Relaxed structures from a DFT study of AlH2(Me-amd) adsorbed on Al/Rh-terminated RhAl(110)

They can include metastable forms and reference structures, such as a clean host or a free molecule. Learned potentials proposed many of the starting structures, and made any amorphous part.

A slab (Al33C4H11N2Rh32), relaxed in rev-vdW-DF2 with the first 32 atoms held:
82
Lattice="10.3569 0 0 -3.4523 9.7646 0 0 0 25" pbc="T T F"
Rh 0.863 1.221 6
Al 3.452 1.221 6
Rh 6.042 1.221 6
Al 8.631 1.221 6
Al 0 3.662 6
Rh 2.589 3.662 6
Al 5.178 3.662 6
Rh 7.768 3.662 6
Rh -0.863 6.103 6
Al 1.726 6.103 6
Rh 4.315 6.103 6
Al 6.905 6.103 6
Al -1.726 8.544 6
Rh 0.863 8.544 6
Al 3.452 8.544 6
Rh 6.042 8.544 6
Al 0 0 8.114
Rh 2.589 0 8.114
Al 5.178 0 8.114
Rh 7.768 0 8.114
Rh -0.863 2.441 8.114
Al 1.726 2.441 8.114
Rh 4.315 2.441 8.114
Al 6.905 2.441 8.114
Al -1.726 4.882 8.114
Rh 0.863 4.882 8.114
Al 3.452 4.882 8.114
Rh 6.042 4.882 8.114
Rh -2.589 7.324 8.114
Al 0 7.324 8.114
Rh 2.589 7.324 8.114
Al 5.179 7.324 8.114
Rh 0.858 1.224 10.184
Al 3.449 1.223 10.242
Rh 6.076 1.201 10.205
Al 8.644 1.239 10.25
Rh 2.585 3.665 10.184
Al 5.178 3.662 10.243
Rh 7.772 3.658 10.184
Rh -0.858 6.1 10.184
Rh 4.281 6.123 10.205
Al 6.908 6.101 10.242
Al -1.726 8.544 10.243
Rh 0.894 8.518 10.205
Rh 6.011 8.57 10.205
Al 0 3.662 10.262
Al 1.713 6.085 10.25
Al 3.452 8.544 10.257
Rh 2.576 0.001 12.248
Rh 4.311 2.453 12.248
Rh 6.046 4.871 12.248
Rh -2.577 7.323 12.248
Rh 9.49 2.436 12.266
Rh 0.867 4.888 12.266
Al 5.114 0.046 12.35
Rh 7.779 0.016 12.423
Al 1.73 2.439 12.445
Al 6.883 2.462 12.434
Al 3.474 4.862 12.434
Al 8.627 4.885 12.445
Al -0.027 7.337 12.434
Rh 2.579 7.309 12.425
Al 5.243 7.278 12.351
Al -3.426 9.752 12.434
H 8.032 0.37 14.015
H 2.333 6.954 14.018
Al 3.449 8.549 14.375
H 4.33 0.609 15.593
H 6.014 6.746 15.588
N 2.55 9.192 15.946
N 4.346 7.925 15.958
C 4.898 0.213 16.446
C 5.463 7.149 16.449
C 3.449 8.566 16.717
H 5.24 1.073 17.049
H 6.168 7.76 17.039
H 5.137 6.293 17.066
H 0.752 9.377 17.061
C 3.429 8.598 18.211
H 4.254 8.02 18.641
H 2.476 8.192 18.582
H 3.496 9.637 18.565

A slab (Al33C4H11N2Rh32), relaxed in rev-vdW-DF2 with the first 32 atoms held:
82
Lattice="10.3569 0 0 -3.4523 9.7646 0 0 0 25" pbc="T T F"
Rh 0.863 1.221 6
Al 3.452 1.221 6
Rh 6.042 1.221 6
Al 8.631 1.221 6
Al 0 3.662 6
Rh 2.589 3.662 6
Al 5.178 3.662 6
Rh 7.768 3.662 6
Rh -0.863 6.103 6
Al 1.726 6.103 6
Rh 4.315 6.103 6
Al 6.905 6.103 6
Al -1.726 8.544 6
Rh 0.863 8.544 6
Al 3.452 8.544 6
Rh 6.042 8.544 6
Al 0 0 8.114
Rh 2.589 0 8.114
Al 5.178 0 8.114
Rh 7.768 0 8.114
Rh -0.863 2.441 8.114
Al 1.726 2.441 8.114
Rh 4.315 2.441 8.114
Al 6.905 2.441 8.114
Al -1.726 4.882 8.114
Rh 0.863 4.882 8.114
Al 3.452 4.882 8.114
Rh 6.042 4.882 8.114
Rh -2.589 7.324 8.114
Al 0 7.324 8.114
Rh 2.589 7.324 8.114
Al 5.179 7.324 8.114
Rh 0.859 1.22 10.186
Al 3.446 1.222 10.239
Rh 6.038 1.227 10.169
Al 8.646 1.231 10.229
Rh 2.58 3.669 10.183
Al 5.172 3.659 10.231
Rh 7.772 3.659 10.178
Rh -0.844 6.089 10.175
Rh 4.293 6.132 10.22
Al 6.902 6.1 10.233
Al -1.731 8.549 10.227
Rh 0.894 8.519 10.203
Rh 6.037 8.55 10.221
Al -0.001 3.652 10.254
Al 1.725 6.092 10.259
Al 3.458 8.547 10.255
Rh 4.296 2.457 12.245
Rh 6.042 4.849 12.224
Rh -2.543 7.3 12.202
Rh -0.895 9.756 12.226
Rh 7.724 0.011 12.261
Rh 9.484 2.401 12.256
Rh 0.861 4.879 12.265
Al 5.127 0.056 12.379
Al 1.705 2.413 12.41
Al 3.456 4.88 12.393
Al 8.624 4.85 12.406
Al 0.009 7.332 12.414
Rh 2.597 7.34 12.419
Al 6.889 2.42 12.47
Al 5.276 7.282 12.559
Al 6.799 9.708 12.805
H 2.447 7.199 14.062
Al 3.721 8.673 14.363
N 5.344 7.495 14.771
N 6.889 9.26 14.767
H 4.033 5.867 14.994
H 0.892 1.353 15.063
H 5.71 5.477 15.406
C 6.396 8.187 15.351
C 0.911 0.353 15.518
C 4.937 6.258 15.475
H -1.503 9.75 15.461
H 3.236 9.124 15.821
H 4.693 6.453 16.532
H 7.192 6.584 16.517
H 0.607 0.459 16.569
C 6.982 7.658 16.631
H -2.439 8.159 16.888
H 6.28 7.762 17.473
